Relaxed structures from a DFT study of Ta(NH3)Cl3 adsorbed on N-terminated ε-TaN(10-11)

They can include metastable forms and reference structures, such as a clean host or a free molecule. Learned potentials proposed many of the starting structures, and made any amorphous part.

A slab (Cl3H3N49Ta49), relaxed in rev-vdW-DF2 with the first 56 atoms held:
104
Lattice="10.7408 0 0 0 10.4199 0 0 0 25" pbc="T T F"
N 3.712 1.023 6
N 9.083 3.628 6
N 3.712 6.233 6
N 9.083 8.838 6
Ta 5.541 0 6.553
Ta 0.17 2.605 6.553
Ta 5.541 5.21 6.553
Ta 0.17 7.815 6.553
Ta 2.224 0 6.961
N 7.594 0.559 6.961
Ta 7.594 2.605 6.961
N 2.224 3.164 6.961
Ta 2.224 5.21 6.961
N 7.594 5.769 6.961
Ta 7.594 7.815 6.961
N 2.224 8.374 6.961
Ta 9.648 0 7.369
Ta 4.277 2.605 7.369
Ta 9.648 5.21 7.369
Ta 4.277 7.815 7.369
N 0.735 1.023 7.922
N 6.106 3.628 7.922
N 0.735 6.233 7.922
N 6.106 8.838 7.922
N 5.292 1.023 8.447
N 10.662 3.628 8.447
N 5.292 6.233 8.447
N 10.662 8.838 8.447
Ta 7.12 0 9
Ta 1.75 2.605 9
Ta 7.12 5.21 9
Ta 1.75 7.815 9
Ta 3.803 0 9.408
N 9.174 0.559 9.408
Ta 9.174 2.605 9.408
N 3.803 3.164 9.408
Ta 3.803 5.21 9.408
N 9.174 5.769 9.408
Ta 9.174 7.815 9.408
N 3.803 8.374 9.408
Ta 0.486 0 9.816
Ta 5.857 2.605 9.816
Ta 0.486 5.21 9.816
Ta 5.857 7.815 9.816
N 2.315 1.023 10.369
N 7.685 3.628 10.369
N 2.315 6.233 10.369
N 7.685 8.838 10.369
N 6.872 1.023 10.894
N 1.501 3.628 10.894
N 6.872 6.233 10.894
N 1.501 8.838 10.894
Ta 8.7 0 11.447
Ta 3.33 2.605 11.447
Ta 8.7 5.21 11.447
Ta 3.33 7.815 11.447
N 0.017 0.579 11.803
N 5.376 8.364 11.842
Ta 0.021 2.614 11.859
N 5.393 3.149 11.862
Ta 5.397 5.189 11.85
N 0.019 5.764 11.852
Ta 0.027 7.803 11.859
Ta 5.385 10.41 11.863
Ta 7.452 2.612 12.283
Ta 2.073 5.203 12.272
Ta 7.427 7.799 12.259
Ta 2.062 10.415 12.285
N 3.891 1.023 12.813
N 9.262 3.638 12.811
N 3.908 6.226 12.783
N 9.244 8.821 12.768
N 8.423 6.225 13.348
N 8.427 1.005 13.365
N 3.062 3.597 13.363
N 3.05 8.791 13.374
Ta 10.284 10.413 13.806
Ta 5.016 2.617 13.927
Ta 10.35 5.246 13.924
Ta 4.99 7.819 13.908
Ta 1.478 2.627 14.333
N 7.023 3.202 14.323
Ta 6.869 5.212 14.275
N 1.647 5.812 14.313
Ta 1.481 7.798 14.31
N 7.005 8.373 14.326
Ta 6.863 10.384 14.25
N 1.599 0.564 14.352
Ta 3.745 5.227 14.581
Ta 9.088 7.895 14.591
Ta 9.146 2.605 14.667
Ta 3.769 10.393 14.659
N 0.007 3.684 15.136
N 5.393 0.961 15.165
N 5.376 6.203 15.162
N 10.739 8.893 15.317
Ta 0.524 0.31 16.196
Cl 2.696 9.141 16.621
Cl 2.125 2.076 16.923
Cl 9.298 1.677 17.075
H 10.706 8.691 18.046
N 0.057 9.699 18.218
H 9.932 10.023 18.661
H 0.819 9.827 18.892

A slab (Cl3H3N49Ta49), relaxed in rev-vdW-DF2 with the first 56 atoms held:
104
Lattice="10.7408 0 0 0 10.4199 0 0 0 25" pbc="T T F"
N 3.712 1.023 6
N 9.083 3.628 6
N 3.712 6.233 6
N 9.083 8.838 6
Ta 5.541 0 6.553
Ta 0.17 2.605 6.553
Ta 5.541 5.21 6.553
Ta 0.17 7.815 6.553
Ta 2.224 0 6.961
N 7.594 0.559 6.961
Ta 7.594 2.605 6.961
N 2.224 3.164 6.961
Ta 2.224 5.21 6.961
N 7.594 5.769 6.961
Ta 7.594 7.815 6.961
N 2.224 8.374 6.961
Ta 9.648 0 7.369
Ta 4.277 2.605 7.369
Ta 9.648 5.21 7.369
Ta 4.277 7.815 7.369
N 0.735 1.023 7.922
N 6.106 3.628 7.922
N 0.735 6.233 7.922
N 6.106 8.838 7.922
N 5.292 1.023 8.447
N 10.662 3.628 8.447
N 5.292 6.233 8.447
N 10.662 8.838 8.447
Ta 7.12 0 9
Ta 1.75 2.605 9
Ta 7.12 5.21 9
Ta 1.75 7.815 9
Ta 3.803 0 9.408
N 9.174 0.559 9.408
Ta 9.174 2.605 9.408
N 3.803 3.164 9.408
Ta 3.803 5.21 9.408
N 9.174 5.769 9.408
Ta 9.174 7.815 9.408
N 3.803 8.374 9.408
Ta 0.486 0 9.816
Ta 5.857 2.605 9.816
Ta 0.486 5.21 9.816
Ta 5.857 7.815 9.816
N 2.315 1.023 10.369
N 7.685 3.628 10.369
N 2.315 6.233 10.369
N 7.685 8.838 10.369
N 6.872 1.023 10.894
N 1.501 3.628 10.894
N 6.872 6.233 10.894
N 1.501 8.838 10.894
Ta 8.7 0 11.447
Ta 3.33 2.605 11.447
Ta 8.7 5.21 11.447
Ta 3.33 7.815 11.447
Ta 5.398 5.185 11.848
N 5.376 8.364 11.847
N 0.007 0.549 11.864
Ta 0.027 2.59 11.86
N 5.388 3.146 11.856
N 0.015 5.769 11.851
Ta 0.029 7.805 11.856
Ta 5.377 10.408 11.859
Ta 7.446 2.611 12.261
Ta 2.074 5.212 12.261
Ta 7.424 7.81 12.253
Ta 2.06 10.414 12.307
N 3.882 1.013 12.823
N 9.278 3.638 12.78
N 3.915 6.219 12.783
N 9.27 8.837 12.786
N 3.056 3.609 13.314
N 8.411 6.215 13.315
N 3.046 8.802 13.335
N 8.411 1.014 13.391
Ta 10.281 0.002 13.917
Ta 4.994 2.595 13.922
Ta 10.343 5.233 13.924
Ta 4.976 7.804 13.928
Ta 6.859 10.372 14.237
Ta 1.503 2.677 14.28
N 6.99 3.208 14.313
Ta 6.875 5.22 14.268
N 1.667 5.718 14.322
N 6.993 8.357 14.325
Ta 1.606 7.769 14.383
N 1.588 0.636 14.501
Ta 9.048 2.731 14.622
Ta 3.713 5.236 14.596
Ta 9.076 7.825 14.56
Ta 3.734 10.376 14.701
N 5.444 0.978 15.114
N 0.021 3.631 15.16
N 5.367 6.181 15.164
N 10.64 8.813 15.317
Ta 1.274 9.89 16.225
Cl 9.669 1 16.398
Cl 1.905 7.519 16.966
Cl 3.42 0.25 17.223
N 0.696 9.823 18.469
H 10.648 9.185 18.613
H 0.429 0.319 18.843
H 1.48 9.465 19.024

A slab (Cl3H3N49Ta49), relaxed in rev-vdW-DF2 with the first 56 atoms held:
104
Lattice="10.7408 0 0 0 10.4199 0 0 0 25" pbc="T T F"
N 3.712 1.023 6
N 9.083 3.628 6
N 3.712 6.233 6
N 9.083 8.838 6
Ta 5.541 0 6.553
Ta 0.17 2.605 6.553
Ta 5.541 5.21 6.553
Ta 0.17 7.815 6.553
Ta 2.224 0 6.961
N 7.594 0.559 6.961
Ta 7.594 2.605 6.961
N 2.224 3.164 6.961
Ta 2.224 5.21 6.961
N 7.594 5.769 6.961
Ta 7.594 7.815 6.961
N 2.224 8.374 6.961
Ta 9.648 0 7.369
Ta 4.277 2.605 7.369
Ta 9.648 5.21 7.369
Ta 4.277 7.815 7.369
N 0.735 1.023 7.922
N 6.106 3.628 7.922
N 0.735 6.233 7.922
N 6.106 8.838 7.922
N 5.292 1.023 8.447
N 10.662 3.628 8.447
N 5.292 6.233 8.447
N 10.662 8.838 8.447
Ta 7.12 0 9
Ta 1.75 2.605 9
Ta 7.12 5.21 9
Ta 1.75 7.815 9
Ta 3.803 0 9.408
N 9.174 0.559 9.408
Ta 9.174 2.605 9.408
N 3.803 3.164 9.408
Ta 3.803 5.21 9.408
N 9.174 5.769 9.408
Ta 9.174 7.815 9.408
N 3.803 8.374 9.408
Ta 0.486 0 9.816
Ta 5.857 2.605 9.816
Ta 0.486 5.21 9.816
Ta 5.857 7.815 9.816
N 2.315 1.023 10.369
N 7.685 3.628 10.369
N 2.315 6.233 10.369
N 7.685 8.838 10.369
N 6.872 1.023 10.894
N 1.501 3.628 10.894
N 6.872 6.233 10.894
N 1.501 8.838 10.894
Ta 8.7 0 11.447
Ta 3.33 2.605 11.447
Ta 8.7 5.21 11.447
Ta 3.33 7.815 11.447
N 5.381 3.155 11.846
Ta 5.4 10.393 11.849
N 0.016 0.557 11.851
Ta 0.021 2.601 11.855
Ta 5.381 5.2 11.858
N 0.013 5.77 11.862
Ta 0.024 7.811 11.861
N 5.386 8.353 11.861
Ta 7.435 2.603 12.264
Ta 2.063 5.205 12.282
Ta 7.436 7.818 12.267
Ta 2.075 10.413 12.264
N 3.92 1.003 12.785
N 9.266 3.636 12.789
N 3.883 6.225 12.797
N 9.271 8.844 12.788
N 8.423 1.012 13.331
N 3.076 3.574 13.349
N 3.036 8.804 13.329
N 8.406 6.215 13.398
Ta 10.344 0.021 13.925
Ta 5.007 2.565 13.907
Ta 10.283 5.213 13.892
Ta 4.968 7.785 13.933
N 1.667 0.582 14.318
Ta 1.503 2.587 14.269
N 7.008 3.177 14.338
Ta 6.827 5.185 14.253
N 1.591 5.805 14.325
N 6.981 8.398 14.321
Ta 6.896 10.407 14.272
Ta 1.534 7.866 14.362
Ta 3.736 0.01 14.591
Ta 9.119 2.631 14.582
Ta 9.052 7.929 14.629
Ta 3.664 5.142 14.678
N 5.385 0.96 15.158
N 5.364 6.164 15.152
N 10.731 8.855 15.157
N 0.014 3.596 15.367
Ta 1.329 4.882 16.227
Cl 9.533 6.116 16.375
Cl 1.929 7.187 17.047
Cl 3.528 4.113 17.067
H 0.543 3.216 18.389
N 0.683 4.232 18.355
H 10.539 4.671 18.633
H 1.387 4.466 19.062

A slab (Cl3H3N49Ta49), relaxed in rev-vdW-DF2 with the first 56 atoms held:
104
Lattice="10.7408 0 0 0 10.4199 0 0 0 25" pbc="T T F"
N 3.712 1.023 6
N 9.083 3.628 6
N 3.712 6.233 6
N 9.083 8.838 6
Ta 5.541 0 6.553
Ta 0.17 2.605 6.553
Ta 5.541 5.21 6.553
Ta 0.17 7.815 6.553
Ta 2.224 0 6.961
N 7.594 0.559 6.961
Ta 7.594 2.605 6.961
N 2.224 3.164 6.961
Ta 2.224 5.21 6.961
N 7.594 5.769 6.961
Ta 7.594 7.815 6.961
N 2.224 8.374 6.961
Ta 9.648 0 7.369
Ta 4.277 2.605 7.369
Ta 9.648 5.21 7.369
Ta 4.277 7.815 7.369
N 0.735 1.023 7.922
N 6.106 3.628 7.922
N 0.735 6.233 7.922
N 6.106 8.838 7.922
N 5.292 1.023 8.447
N 10.662 3.628 8.447
N 5.292 6.233 8.447
N 10.662 8.838 8.447
Ta 7.12 0 9
Ta 1.75 2.605 9
Ta 7.12 5.21 9
Ta 1.75 7.815 9
Ta 3.803 0 9.408
N 9.174 0.559 9.408
Ta 9.174 2.605 9.408
N 3.803 3.164 9.408
Ta 3.803 5.21 9.408
N 9.174 5.769 9.408
Ta 9.174 7.815 9.408
N 3.803 8.374 9.408
Ta 0.486 0 9.816
Ta 5.857 2.605 9.816
Ta 0.486 5.21 9.816
Ta 5.857 7.815 9.816
N 2.315 1.023 10.369
N 7.685 3.628 10.369
N 2.315 6.233 10.369
N 7.685 8.838 10.369
N 6.872 1.023 10.894
N 1.501 3.628 10.894
N 6.872 6.233 10.894
N 1.501 8.838 10.894
Ta 8.7 0 11.447
Ta 3.33 2.605 11.447
Ta 8.7 5.21 11.447
Ta 3.33 7.815 11.447
N 0.008 0.55 11.848
Ta 0.028 7.79 11.848
Ta 0.007 2.596 11.859
N 5.381 3.157 11.864
Ta 5.391 5.199 11.853
N 0.016 5.748 11.862
N 5.383 8.371 11.854
Ta 5.392 10.411 11.856
Ta 7.431 2.603 12.3
Ta 2.068 5.215 12.264
Ta 7.445 7.814 12.259
Ta 2.061 10.418 12.263
N 3.9 1.024 12.795
N 9.251 3.623 12.811
N 3.904 6.242 12.785
N 9.288 8.822 12.786
N 8.434 0.985 13.344
N 8.423 6.218 13.308
N 3.05 8.828 13.328
N 3.034 3.611 13.392
Ta 4.915 2.608 13.904
Ta 10.341 5.184 13.935
Ta 4.969 7.829 13.933
Ta 10.36 10.39 13.915
Ta 1.466 2.569 14.245
Ta 6.885 5.26 14.249
N 1.631 0.558 14.338
N 1.609 5.799 14.317
Ta 1.518 7.811 14.27
N 7.024 8.379 14.322
Ta 6.907 10.389 14.281
N 6.959 3.217 14.437
Ta 3.725 0.008 14.581
Ta 3.671 5.318 14.623
Ta 9.097 7.831 14.596
Ta 9.061 2.535 14.699
N 0.025 3.567 15.132
N 5.408 6.202 15.161
N 0.007 8.771 15.16
N 5.381 0.972 15.297
Ta 6.594 2.175 16.331
Cl 4.073 3.501 16.347
H 6.321 5.021 17.129
Cl 8.946 1.978 17.153
N 6.915 4.236 17.432
H 7.89 4.56 17.404
Cl 5.917 1.327 18.443
H 6.685 4.03 18.413
